Relaxed point defects in NaClTe2Th2O2 (I4/mmm)

Each is one defect in a periodic cell, named by the atoms that it adds and removes. Nearby atoms may have rearranged, and its site needn't be the most stable one. Unless it was free, the lattice is the bulk crystal's, which may come from another functional.

Na in place of one Te atom (Cl9Na10O18Te17Th18, charge +3), loosely relaxed in r2SCAN+rVV10:
72
Lattice="12.0155 0 0 0 12.0155 0 6.0078 6.0078 12.2983" pbc="T T T"
Na 8.127 4.031 -0.001
Cl 6.214 6 0.042
Cl 5.927 10.122 0.016
Cl 2.197 2.288 0.153
Na 0.443 4.557 0.154
Cl 9.932 1.823 0.534
Na 10.82 11.483 1.22
Te 12.034 8.046 3.125
Te 4.03 3.929 3.178
Te 8.025 3.915 3.187
Te 12.042 3.89 3.18
Te 4.021 7.935 3.183
Te 8.035 7.927 3.177
Te 3.957 11.925 3.15
Te 8.089 11.898 3.16
Cl 12.049 11.945 3.556
Th 6.028 5.917 4.785
Th 10.032 5.927 4.781
Th 14.047 5.927 4.796
Th 6.028 9.911 4.788
Th 6.023 13.937 4.784
Th 10.019 13.953 4.823
Th 14.06 13.956 4.842
Th 10.013 9.897 4.9
Th 14.059 9.909 4.867
O 6.027 3.911 6.125
O 10.039 3.92 6.11
O 14.045 3.923 6.124
O 4.023 5.923 6.129
O 8.04 5.924 6.121
O 12.034 5.936 6.11
O 6.031 7.927 6.134
O 10.038 7.92 6.142
O 14.039 7.929 6.128
O 4.029 9.923 6.136
O 8.024 9.915 6.145
O 12.039 9.933 6.136
O 6.028 11.924 6.106
O 10.045 11.938 6.115
O 14.03 11.933 6.116
O 4.022 13.93 6.118
O 8.038 13.924 6.1
O 12.033 13.923 6.099
Th 8.035 3.919 7.43
Th 4.03 7.912 7.45
Th 4.026 3.92 7.464
Th 12.034 3.929 7.457
Th 8.026 7.905 7.46
Th 12.039 7.913 7.501
Th 4.028 11.932 7.47
Th 8.027 11.934 7.461
Th 12.036 11.938 7.496
Te 6.037 5.863 9.081
Te 10.029 5.913 9.102
Te 14.048 5.921 9.076
Te 6.031 9.933 9.12
Te 10.031 9.934 9.08
Te 14.058 9.924 9.084
Te 6.038 13.919 9.05
Te 10.028 13.943 9.072
Te 14.039 13.934 9.062
Na 5.985 7.743 11.355
Cl 15.981 15.822 11.823
Na 13.785 6.059 12.213
Cl 12.136 8.186 12.175
Cl 16.119 11.887 12.234
Na 17.865 13.87 12.186
Na 10.252 6.37 12.293
Na 10.223 10.221 12.265
Cl 8.212 12.445 12.256
Na 10.432 13.942 12.284
Na 14.069 13.953 12.261

Na in place of one Th atom (Cl9Na10O18Te18Th17, charge -3), loosely relaxed in r2SCAN+rVV10:
72
Lattice="12.0155 0 0 0 12.0155 0 6.0078 6.0078 12.2983" pbc="T T T"
Cl 1.996 1.996 0.039
Cl 10.019 1.997 0.037
Na 12.016 4.006 0.009
Na 12.015 8.01 0.007
Cl 1.998 10.019 0.042
Cl 10.016 10.016 0.04
Na 4.007 12.017 0.009
Na 8.01 12.016 0.007
Na 12.014 12.013 0.042
Cl 6.006 6.007 0.133
Te 4.007 4.004 3.216
Te 8.012 4.003 3.217
Te 12.022 4.024 3.193
Te 4.006 8.012 3.216
Te 8.016 8.016 3.218
Te 12.015 7.992 3.188
Te 4.027 12.019 3.192
Te 7.988 12.011 3.189
Te 12.018 12.016 3.201
Th 6.01 6.006 4.843
Th 10.023 6.006 4.855
Th 14.014 6.005 4.855
Th 6.009 10.019 4.855
Th 10.043 10.04 4.893
Th 13.994 10.04 4.892
Th 6.009 14.011 4.855
Th 10.043 13.991 4.893
Th 13.993 13.99 4.895
O 12.017 9.876 6.057
O 9.878 12.017 6.058
O 14.157 12.015 6.058
O 12.016 14.154 6.059
O 6.009 4.019 6.169
O 9.992 4.031 6.167
O 14.042 4.031 6.167
O 4.018 6.007 6.169
O 7.998 6.007 6.17
O 12.016 6.006 6.17
O 6.01 7.998 6.169
O 9.993 7.986 6.166
O 14.043 7.986 6.165
O 4.03 9.99 6.167
O 7.985 9.991 6.166
O 6.009 12.017 6.17
O 4.03 14.039 6.167
O 7.985 14.04 6.165
Th 12.016 3.94 7.494
Th 3.999 4.001 7.509
Th 8.015 4.001 7.508
Th 4 8.017 7.508
Th 8.016 8.018 7.508
Th 12.017 8.078 7.492
Th 3.939 12.016 7.493
Th 8.076 12.019 7.492
Na 12.009 12.014 7.474
Te 6.011 6.012 9.141
Te 10.022 6.015 9.11
Te 14.012 6.014 9.109
Te 6.012 10.022 9.11
Te 9.993 9.99 9.08
Te 14.041 9.985 9.084
Te 6.004 14.011 9.109
Te 9.987 14.041 9.085
Te 14.042 14.034 9.081
Cl 12.016 8.01 12.276
Na 10.013 10.013 12.277
Na 14.016 10.013 12.279
Cl 8.009 12.014 12.277
Cl 16.02 12.014 12.279
Na 10.013 14.016 12.28
Na 14.014 14.014 12.279
Cl 12.016 16.021 12.28

Na in place of one Th atom (Cl9Na10O18Te18Th17, charge -2, atomic moments summing to 0.6 μB), loosely relaxed in r2SCAN+rVV10:
72
Lattice="12.0155 0 0 0 12.0155 0 6.0078 6.0078 12.2983" pbc="T T T"
Cl 2.001 2.001 0.008
Cl 10.014 2.001 0.012
Na 4.008 4.008 0.011
Na 8.008 4.008 0.011
Na 12.017 4.007 0.02
Na 4.008 8.008 0.012
Na 8.007 8.007 0.011
Na 12.014 8.008 0.02
Cl 2.001 10.014 0.016
Cl 10.013 10.013 0.008
Na 4.008 12.017 0.021
Na 8.009 12.014 0.019
Na 12.014 12.014 0.036
Cl 6.008 6.008 0.14
Te 3.997 3.996 3.22
Te 8.028 3.988 3.221
Te 12.022 4.016 3.197
Te 3.995 8.012 3.222
Te 8.028 8.02 3.22
Te 12.008 7.986 3.194
Te 4.026 12.028 3.196
Te 7.998 12.018 3.194
Te 12.006 12.031 3.203
Th 6.01 6.007 4.82
Th 10.024 6.006 4.841
Th 14.013 6.007 4.841
Th 6.007 10.019 4.841
Th 6.008 14.009 4.84
Th 10.045 10.041 4.885
Th 13.991 10.043 4.883
Th 10.047 13.987 4.886
Th 13.992 13.987 4.885
O 12.016 9.875 6.066
O 9.877 12.015 6.067
O 14.158 12.017 6.066
O 12.018 14.156 6.068
O 6.01 4.019 6.164
O 9.995 4.03 6.171
O 14.041 4.031 6.173
O 4.018 6.005 6.165
O 7.997 6.006 6.164
O 12.016 6.005 6.168
O 6.01 7.997 6.164
O 9.994 7.986 6.172
O 14.04 7.987 6.171
O 4.029 9.992 6.173
O 7.985 9.992 6.172
O 6.01 12.016 6.168
O 4.03 14.038 6.172
O 7.986 14.037 6.169
Na 12.013 12.016 7.419
Th 4.006 4.006 7.485
Th 8.011 4.004 7.482
Th 12.016 3.953 7.481
Th 4.004 8.012 7.482
Th 8.009 8.01 7.485
Th 12.016 8.065 7.48
Th 3.951 12.018 7.481
Th 8.063 12.018 7.48
Te 6.007 6 9.128
Te 10.014 5.997 9.125
Te 14.021 6.002 9.126
Te 6.009 10.017 9.125
Te 10.012 10.021 9.114
Te 14.004 10.029 9.113
Te 6.019 14.026 9.124
Te 10.028 14.01 9.111
Te 14.006 14.021 9.115
Cl 12.017 8.013 12.274
Cl 8.012 12.015 12.275
Cl 16.018 12.014 12.276
Cl 12.016 16.019 12.276

Th in place of one Cl atom (Cl8Na9O18Te18Th19, charge +5), loosely relaxed in r2SCAN+rVV10:
72
Lattice="12.0155 0 0 0 12.0155 0 6.0078 6.0078 12.2983" pbc="T T T"
Na 3.468 3.465 0.462
Na 8.55 3.465 0.458
Na 3.465 8.54 0.459
Na 8.542 8.545 0.456
Te 12.014 4.033 3.127
Te 12.016 7.981 3.129
Te 4.032 12.017 3.13
Te 7.983 12.02 3.128
Te 12.014 12.018 3.156
Te 4.035 4.038 3.295
Te 7.978 4.038 3.294
Te 4.034 7.975 3.294
Te 7.978 7.977 3.294
Th 9.996 9.996 4.785
Th 14.036 9.996 4.786
Th 9.996 14.035 4.784
Th 14.036 14.035 4.785
Th 10.008 6.008 4.872
Th 14.025 6.008 4.873
Th 6.007 10.007 4.874
Th 6.007 14.022 4.873
Th 6.007 6.008 4.965
O 12.014 6.007 6.138
O 12.016 9.988 6.079
O 6.009 12.017 6.14
O 9.988 12.017 6.078
O 14.044 12.016 6.079
O 12.015 14.044 6.077
O 6.008 3.984 6.225
O 10.016 3.992 6.179
O 14.014 3.992 6.18
O 3.982 6.007 6.227
O 8.032 6.007 6.224
O 6.008 8.034 6.227
O 10.016 8.023 6.179
O 14.015 8.024 6.181
O 3.992 10.017 6.182
O 8.024 10.018 6.18
O 3.992 14.015 6.181
O 8.024 14.015 6.18
Th 12.015 12.018 7.25
Th 4.001 4.002 7.545
Th 8.014 4.002 7.543
Th 12.015 4.007 7.467
Th 4.002 8.013 7.547
Th 8.014 8.014 7.544
Th 12.015 8.011 7.468
Th 4.005 12.018 7.469
Th 8.01 12.017 7.468
Te 6.01 6.002 9.069
Te 10.064 6.006 9.131
Te 13.966 6.007 9.131
Te 6.008 10.068 9.131
Te 10.081 10.083 9.128
Te 13.951 10.081 9.126
Te 10.084 13.947 9.126
Te 6.01 13.971 9.133
Te 13.95 13.95 9.128
Th 12.014 12.014 11.191
Cl 16.159 7.875 11.735
Cl 7.87 7.867 11.765
Cl 7.87 16.166 11.779
Cl 16.161 16.16 11.767
Na 9.65 6.009 12.243
Na 14.388 6.012 12.236
Cl 12.016 9.507 12.242
Na 6.009 9.643 12.24
Cl 9.505 12.011 12.241
Cl 14.519 12.013 12.246
Na 6.011 14.388 12.241
Cl 12.012 14.522 12.239
Na 6.003 6.012 12.253

Th in place of one Te atom (Cl9Na9O18Te17Th19, charge +4), relaxed in r2SCAN+rVV10:
72
Lattice="12.0155 0 0 0 12.0155 0 6.0078 6.0078 12.2983" pbc="T T T"
Na 7.984 4.143 0.008
Na 4.247 4.203 0.01
Na 0.041 4.28 0.041
Cl 2.126 6.004 0.039
Na 0.043 7.729 0.038
Na 4.249 7.81 0.006
Na 7.99 7.856 0.009
Cl 10.005 6.001 0.067
Cl 10.003 1.843 0.175
Cl 9.991 10.148 0.167
Na 4.723 11.992 0.282
Cl 1.44 10.306 0.72
Cl 1.423 1.732 0.819
Th 11.431 11.995 1.399
Te 8.204 12.011 3.104
Te 11.92 3.936 3.216
Te 3.944 3.99 3.193
Te 7.971 3.991 3.219
Te 3.947 8.021 3.194
Te 7.973 8.021 3.22
Te 11.924 8.104 3.202
Te 3.925 12.012 3.208
Th 5.958 6.006 4.801
Th 9.954 6.008 4.832
Th 13.97 6.007 4.813
Th 5.972 10.002 4.82
Th 5.971 14.026 4.82
Th 9.971 10.007 4.939
Th 13.974 10.008 4.871
Th 9.968 14.025 4.938
Th 13.97 14.019 4.862
O 5.962 3.997 6.149
O 13.971 4.003 6.136
O 3.954 6.007 6.138
O 5.962 8.019 6.15
O 13.97 8.012 6.14
O 3.972 10.017 6.14
O 5.986 12.016 6.125
O 13.965 12.017 6.142
O 3.968 14.01 6.135
O 9.965 4.022 6.192
O 7.958 6.007 6.173
O 11.968 6.009 6.156
O 9.967 7.996 6.192
O 7.951 10.021 6.166
O 11.981 10.024 6.182
O 9.974 12.016 6.204
O 7.95 14.007 6.166
O 11.981 14.005 6.18
Th 3.954 3.998 7.459
Th 7.949 4.007 7.477
Th 11.986 4.005 7.504
Th 3.956 8.017 7.463
Th 7.95 8.012 7.473
Th 11.985 8.011 7.509
Th 3.97 12.016 7.487
Th 7.95 12.016 7.54
Th 11.982 12.016 7.561
Te 5.899 6.006 9.131
Te 13.992 6.004 9.098
Te 5.956 9.996 9.142
Te 9.95 9.991 9.124
Te 14.001 10.001 9.107
Te 5.952 14.038 9.143
Te 9.953 14.041 9.123
Te 14.005 14.031 9.105
Te 10.013 6.005 9.152
Na 7.95 6.093 11.182
Cl 12.122 12.01 11.869
Na 13.822 6.003 12.171
Cl 12.104 8.132 12.268
Cl 12.123 15.877 12.254

Th in place of one Te atom (Cl9Na9O18Te17Th19, charge +5, atomic moments summing to 0.3 μB), loosely relaxed in r2SCAN+rVV10:
72
Lattice="12.0155 0 0 0 12.0155 0 6.0078 6.0078 12.2983" pbc="T T T"
Cl 6.066 2.135 0.014
Na 4.24 4.214 0.008
Na 7.965 4.153 0.009
Na 0.036 4.285 0.045
Na 0.039 7.708 0.036
Na 4.236 7.782 0.012
Na 7.976 7.83 0.012
Cl 2.124 5.995 0.066
Cl 9.994 5.996 0.118
Na 4.733 11.973 0.323
Cl 1.327 10.309 0.669
Cl 1.295 1.699 0.843
Th 11.256 11.961 1.249
Te 8.361 12.011 3.031
Te 11.92 3.931 3.23
Te 3.955 3.993 3.194
Te 7.979 3.991 3.22
Te 3.954 8.028 3.195
Te 7.98 8.025 3.224
Te 11.921 8.135 3.208
Te 3.936 12.014 3.218
Th 5.962 6.008 4.815
Th 9.956 6.013 4.844
Th 13.983 6.011 4.822
Th 5.976 9.988 4.835
Th 5.974 14.045 4.832
Th 14.012 9.985 4.905
Th 14.009 14.05 4.892
Th 9.967 9.978 4.99
Th 9.965 14.061 4.981
O 13.99 4.009 6.147
O 6.006 12.019 6.115
O 13.967 12.021 6.128
O 3.985 14.021 6.146
O 5.97 3.999 6.166
O 9.965 4.032 6.211
O 3.965 6.009 6.159
O 7.959 6.009 6.193
O 11.978 6.014 6.162
O 5.97 8.021 6.168
O 9.968 7.99 6.213
O 13.988 8.012 6.151
O 3.989 10.012 6.155
O 7.957 10.024 6.17
O 11.997 10.039 6.179
O 9.995 12.021 6.19
O 7.958 14.01 6.164
O 11.996 13.998 6.17
Th 3.974 4.012 7.49
Th 7.948 4.018 7.506
Th 11.999 4.015 7.516
Th 3.976 8.007 7.494
Th 7.947 8.002 7.503
Th 11.998 8.006 7.524
Th 3.987 12.021 7.498
Th 7.957 12.021 7.556
Th 11.995 12.022 7.601
Te 13.984 6.008 9.1
Te 9.955 9.988 9.124
Te 14.018 10.002 9.105
Te 5.969 14.021 9.148
Te 14.013 14.032 9.106
Te 9.957 14.05 9.124
Te 5.925 6.009 9.192
Te 10.031 6.006 9.162
Te 5.969 10.014 9.154
Na 8.035 6.13 11.234
Cl 12.106 12.006 11.677
Na 13.731 6 12.134
Cl 15.921 16.135 12.224
Cl 15.949 7.831 12.252
Cl 12.101 15.846 12.288

Th in place of one Na atom (Cl9Na8O18Te18Th19, charge +3), relaxed in r2SCAN+rVV10:
72
Lattice="12.0155 0 0 0 12.0155 0 6.0078 6.0078 12.2983" pbc="T T T"
Cl 5.921 6.007 0.021
Te 4.009 3.997 3.182
Te 8.023 3.999 3.181
Te 12.024 3.989 3.168
Te 4.01 8.017 3.183
Te 8.025 8.02 3.18
Te 12.024 8.025 3.17
Te 3.999 12.018 3.169
Te 8.028 12.016 3.164
Te 12.022 12.016 3.161
Th 6.016 6.008 4.791
Th 10.022 6.007 4.797
Th 14.027 6.007 4.797
Th 6.016 10.013 4.797
Th 10.009 9.998 4.828
Th 14.041 9.998 4.829
Th 6.016 14.018 4.797
Th 10.008 14.032 4.828
Th 14.041 14.031 4.828
O 6.015 4.014 6.149
O 10.023 4.008 6.134
O 14.024 4.009 6.135
O 4.02 6.008 6.15
O 8.009 6.008 6.149
O 12.022 6.007 6.135
O 6.016 8.003 6.149
O 10.024 8.01 6.134
O 14.023 8.009 6.136
O 4.014 10.016 6.135
O 8.014 10.015 6.134
O 12.023 10.022 6.12
O 6.016 12.017 6.134
O 10.029 12.017 6.118
O 14.018 12.016 6.121
O 4.013 14.015 6.135
O 8.014 14.016 6.134
O 12.023 14.01 6.12
Th 3.998 3.992 7.442
Th 8.031 3.992 7.441
Th 3.998 8.026 7.441
Th 8.031 8.026 7.441
Th 12.022 4.006 7.473
Th 12.022 8.011 7.473
Th 4.013 12.018 7.474
Th 8.017 12.017 7.473
Th 12.022 12.017 7.478
Te 6.01 6.009 9.109
Te 10.001 6.007 9.097
Te 14.037 6.009 9.104
Te 6.013 10.001 9.099
Te 10.012 10.007 9.089
Te 14.03 10.011 9.093
Te 6.013 14.035 9.103
Te 10.011 14.023 9.088
Te 14.031 14.023 9.093
Na 10.237 6.004 12.281
Th 17.958 6.012 12.281
Cl 7.839 7.902 12.274
Cl 16.067 7.908 12.27
Cl 11.948 8.079 12.286
Na 10.047 10.133 12.29
Na 13.801 10.139 12.293
Na 17.937 10.308 12.29
Cl 8.003 12.014 12.282
Cl 15.865 12.018 12.287
Na 17.942 13.726 12.293
Na 10.044 13.894 12.291
Na 13.801 13.89 12.293
Cl 11.945 15.944 12.281
Cl 7.838 16.126 12.282
Cl 16.068 16.135 12.275
Na 13.66 18.016 12.288
